Relaxed crystal structures

La2Y2O (P4/mmm), relaxed in r2SCAN+rVV10:
{"group": "P4/mmm", "cell": {"a": 5.36, "c": 4.613}, "sites": [["La", "2e", 0, 0.5, 0.5], ["Y", "1a", 0, 0, 0], ["Y", "1c", 0.5, 0.5, 0], ["O", "1b", 0, 0, 0.5]]}

Li2Ni2C (P4/mmm), relaxed in r2SCAN+rVV10:
{"group": "P4/mmm", "cell": {"a": 3.665, "c": 4.057}, "sites": [["Li", "1a", 0, 0, 0], ["Li", "1c", 0.5, 0.5, 0], ["Ni", "2e", 0, 0.5, 0.5], ["C", "1b", 0, 0, 0.5]]}

Li2Rh2C (P4/mmm), relaxed in r2SCAN+rVV10:
{"group": "P4/mmm", "cell": {"a": 3.924, "c": 4.092}, "sites": [["Li", "1a", 0, 0, 0], ["Li", "1c", 0.5, 0.5, 0], ["Rh", "2e", 0, 0.5, 0.5], ["C", "1b", 0, 0, 0.5]]}

Li2Pd2H (P4/mmm), relaxed in r2SCAN+rVV10:
{"group": "P4/mmm", "cell": {"a": 3.902, "c": 3.722}, "sites": [["Li", "1a", 0, 0, 0], ["Li", "1c", 0.5, 0.5, 0], ["Pd", "2e", 0, 0.5, 0.5], ["H", "1b", 0, 0, 0.5]]}

Cs2K2Au (P4/mmm), relaxed in r2SCAN+rVV10:
{"group": "P4/mmm", "cell": {"a": 7.116, "c": 6.729}, "sites": [["Cs", "2e", 0, 0.5, 0.5], ["K", "1a", 0, 0, 0], ["K", "1c", 0.5, 0.5, 0], ["Au", "1b", 0, 0, 0.5]]}

HfZr (P4/mmm), relaxed in r2SCAN+rVV10:
{"group": "P4/mmm", "cell": {"a": 3.174, "c": 4.492}, "sites": [["Zr", "1a", 0, 0, 0], ["Hf", "1d", 0.5, 0.5, 0.5]]}

Y2Sc2O (P4/mmm), relaxed in r2SCAN+rVV10:
{"group": "P4/mmm", "cell": {"a": 5.058, "c": 4.226}, "sites": [["Y", "2e", 0, 0.5, 0.5], ["Sc", "1a", 0, 0, 0], ["Sc", "1c", 0.5, 0.5, 0], ["O", "1b", 0, 0, 0.5]]}

Pd2Cu2H (P4/mmm), relaxed in r2SCAN+rVV10:
{"group": "P4/mmm", "cell": {"a": 3.942, "c": 3.547}, "sites": [["Pd", "2e", 0, 0.5, 0.5], ["Cu", "1a", 0, 0, 0], ["Cu", "1c", 0.5, 0.5, 0], ["H", "1b", 0, 0, 0.5]]}
